Relaxed structures: P63/mmc MoS2(0001) on I4/mcm SrS2(112)

11 cells of MoS2(0001) on 2 of SrS2(112), with [5-4-10] along [1-10]; the film is strained by +4.7% and −1.1% in the plane and −0.4% along its normal. The learned potential PET-MAD placed the film on the substrate, for up to three pairs of terminations. DFT then relaxed up to 6 Å on each side of the interface, with the rest of the substrate held and the rest of the film rigid, and the same atoms of each slab alone.

The strained slab of P63/mmc MoS2(0001) alone (44 Mo and 88 S atoms), relaxed in r2SCAN+rVV10:
132
Lattice="0 8.6307 0 -11.5234 0 0 0 0 34.56" pbc="T T F"
S -2.678 0.243 6.504
S -11.059 1.028 6.504
S -7.916 1.813 6.504
S -4.773 2.598 6.504
S -1.63 3.382 6.504
S -10.011 4.167 6.504
S -6.869 4.951 6.504
S -3.725 5.736 6.504
S -0.583 6.52 6.504
S -8.963 7.305 6.504
S -5.821 8.09 6.504
Mo -9.297 0.507 8.04
Mo -6.155 1.292 8.04
Mo -3.012 2.077 8.04
Mo -11.393 2.861 8.04
Mo -8.25 3.646 8.04
Mo -5.107 4.431 8.04
Mo -1.964 5.215 8.04
Mo -10.345 6 8.04
Mo -7.202 6.785 8.04
Mo -4.059 7.569 8.04
Mo -0.917 8.354 8.04
S -2.679 0.243 9.577
S -11.059 1.028 9.577
S -7.916 1.813 9.577
S -4.774 2.597 9.577
S -1.631 3.382 9.577
S -10.012 4.167 9.577
S -6.869 4.951 9.577
S -3.726 5.736 9.577
S -0.583 6.52 9.577
S -8.964 7.305 9.577
S -5.821 8.09 9.577
S -9.291 0.508 12.65
S -6.148 1.292 12.65
S -3.006 2.077 12.65
S -11.386 2.862 12.65
S -8.243 3.646 12.65
S -5.101 4.431 12.65
S -1.958 5.215 12.65
S -10.338 6 12.65
S -7.196 6.785 12.65
S -4.053 7.569 12.65
S -0.91 8.354 12.65
Mo -2.671 0.244 14.191
Mo -11.051 1.029 14.191
Mo -7.909 1.813 14.191
Mo -4.766 2.598 14.191
Mo -1.623 3.383 14.191
Mo -10.004 4.167 14.191
Mo -6.861 4.952 14.191
Mo -3.718 5.737 14.191
Mo -0.576 6.521 14.191
Mo -8.956 7.306 14.191
Mo -5.814 8.09 14.191
S -9.291 0.507 15.733
S -6.148 1.292 15.733
S -3.005 2.077 15.733
S -11.386 2.861 15.733
S -8.243 3.646 15.733
S -5.101 4.431 15.733
S -1.958 5.215 15.733
S -10.338 6 15.733
S -7.196 6.784 15.733
S -4.053 7.569 15.733
S -0.91 8.354 15.733
S -2.67 0.238 18.827
S -11.051 1.023 18.827
S -7.908 1.808 18.827
S -4.765 2.592 18.827
S -1.623 3.377 18.827
S -10.003 4.162 18.827
S -6.861 4.946 18.827
S -3.718 5.731 18.827
S -0.575 6.515 18.827
S -8.956 7.3 18.827
S -5.813 8.085 18.827
Mo -9.29 0.502 20.367
Mo -6.147 1.287 20.367
Mo -3.004 2.072 20.367
Mo -11.385 2.856 20.367
Mo -8.242 3.641 20.367
Mo -5.099 4.426 20.367
Mo -1.957 5.21 20.367
Mo -10.337 5.995 20.367
Mo -7.195 6.779 20.367
Mo -4.052 7.564 20.367
Mo -0.909 8.349 20.367
S -2.669 0.237 21.909
S -11.05 1.022 21.909
S -7.907 1.807 21.909
S -4.764 2.591 21.909
S -1.622 3.376 21.909
S -10.002 4.161 21.909
S -6.859 4.945 21.909
S -3.717 5.73 21.909
S -0.574 6.514 21.909
S -8.955 7.299 21.909
S -5.812 8.084 21.909
S -9.288 0.517 24.964
S -6.145 1.301 24.964
S -3.002 2.086 24.964
S -11.383 2.871 24.964
S -8.24 3.655 24.964
S -5.097 4.44 24.964
S -1.955 5.224 24.964
S -10.335 6.009 24.964
S -7.193 6.794 24.964
S -4.05 7.578 24.964
S -0.907 8.363 24.964
Mo -2.668 0.252 26.505
Mo -11.049 1.036 26.505
Mo -7.906 1.821 26.505
Mo -4.764 2.606 26.505
Mo -1.621 3.39 26.505
Mo -10.002 4.175 26.505
Mo -6.859 4.96 26.505
Mo -3.716 5.744 26.505
Mo -0.573 6.529 26.505
Mo -8.954 7.313 26.505
Mo -5.811 8.098 26.505
S -9.287 0.516 28.045
S -6.145 1.301 28.045
S -3.002 2.085 28.045
S -11.383 2.87 28.045
S -8.24 3.655 28.045
S -5.097 4.439 28.045
S -1.954 5.224 28.045
S -10.335 6.008 28.045
S -7.192 6.793 28.045
S -4.049 7.578 28.045
S -0.907 8.362 28.045
